Relaxed structures: Si/Si0.0625Ge0.9375 on Si0.5Ge0.5(001)

Each layer is strained to the substrate's lattice, and an alloy is one quasirandom cell.

A superlattice of the two layers (Ge45Si51), relaxed in r2SCAN:
96
Lattice="7.8362 0 0 0 7.8362 0 0 0 33.1654" pbc="T T T"
Si 3.917 0 0.685
Si 0.007 3.92 0.671
Si 3.911 3.918 0.675
Si 0.001 7.834 0.68
Si 1.958 3.919 2.01
Si 5.878 3.919 1.998
Si 1.958 7.835 2.012
Si 5.878 7.835 2.009
Si 1.958 1.959 3.345
Si 5.878 1.961 3.341
Si 1.959 5.877 3.347
Si 5.878 5.875 3.343
Si -0.001 1.96 4.681
Si 3.919 1.96 4.679
Si -0.001 5.876 4.681
Si 3.919 5.876 4.68
Si -0.001 0 6.017
Si 3.919 0 6.016
Si 0 3.918 6.018
Si 3.918 3.918 6.017
Si 1.959 0 7.353
Si 5.877 0 7.353
Si 1.959 3.918 7.353
Si 5.877 3.918 7.353
Si 1.959 1.96 8.69
Si 5.877 1.959 8.689
Si 1.959 5.877 8.69
Si 5.877 5.877 8.689
Si -0.001 1.96 10.025
Si 3.919 1.96 10.026
Si -0.001 5.876 10.026
Si 3.919 5.876 10.026
Si 0 0 11.36
Si 3.918 0 11.36
Si 3.92 3.918 11.364
Si 7.834 3.918 11.363
Si 1.959 -0.001 12.694
Si 5.877 -0.001 12.695
Si 1.959 3.919 12.695
Si 5.877 3.919 12.706
Si 1.957 1.958 14.028
Si 5.879 1.953 14.038
Si 1.959 5.878 14.029
Si 5.877 5.884 14.04
Si 0.005 1.954 15.365
Si 3.913 1.953 15.361
Si 0.005 5.882 15.363
Si 3.913 5.882 15.362
Ge 0.001 3.919 16.733
Ge 3.917 3.917 16.731
Ge 3.89 0.002 16.757
Ge 0.028 7.835 16.758
Si 1.958 0 18.172
Ge 5.878 -0.001 18.171
Ge 1.959 3.919 18.171
Ge 5.877 3.919 18.17
Ge 1.958 1.932 19.578
Ge 5.878 1.959 19.602
Ge 1.959 5.905 19.58
Ge 5.877 5.877 19.604
Ge 0.005 1.955 21.027
Ge 3.913 1.955 21.025
Ge 0.005 5.881 21.035
Ge 3.913 5.881 21.028
Ge 0 0.007 22.472
Ge 3.918 0.001 22.463
Ge 0.005 3.912 22.466
Ge 3.913 3.917 22.457
Ge 1.964 0.006 23.9
Ge 5.873 0.006 23.899
Ge 1.964 3.912 23.9
Ge 5.872 3.912 23.9
Ge 1.987 1.959 25.347
Ge 1.96 5.877 25.321
Ge 5.877 5.882 25.326
Ge 5.849 1.955 25.353
Ge 0.004 1.954 26.757
Si 3.914 1.954 26.757
Ge 0.004 5.882 26.757
Ge 3.914 5.882 26.756
Ge 0.027 0.001 28.203
Ge 3.89 0.028 28.178
Ge 0 3.918 28.18
Ge 3.918 3.89 28.154
Si 1.965 0.005 29.601
Ge 5.871 0.005 29.601
Ge 1.965 3.914 29.601
Ge 5.871 3.913 29.602
Ge 1.96 1.931 31.013
Ge 5.876 1.958 31.038
Ge 1.966 5.905 31.003
Ge 5.87 5.878 31.028
Ge 0.006 1.954 32.465
Ge 3.912 1.954 32.467
Ge 0.006 5.882 32.454
Ge 3.912 5.882 32.466
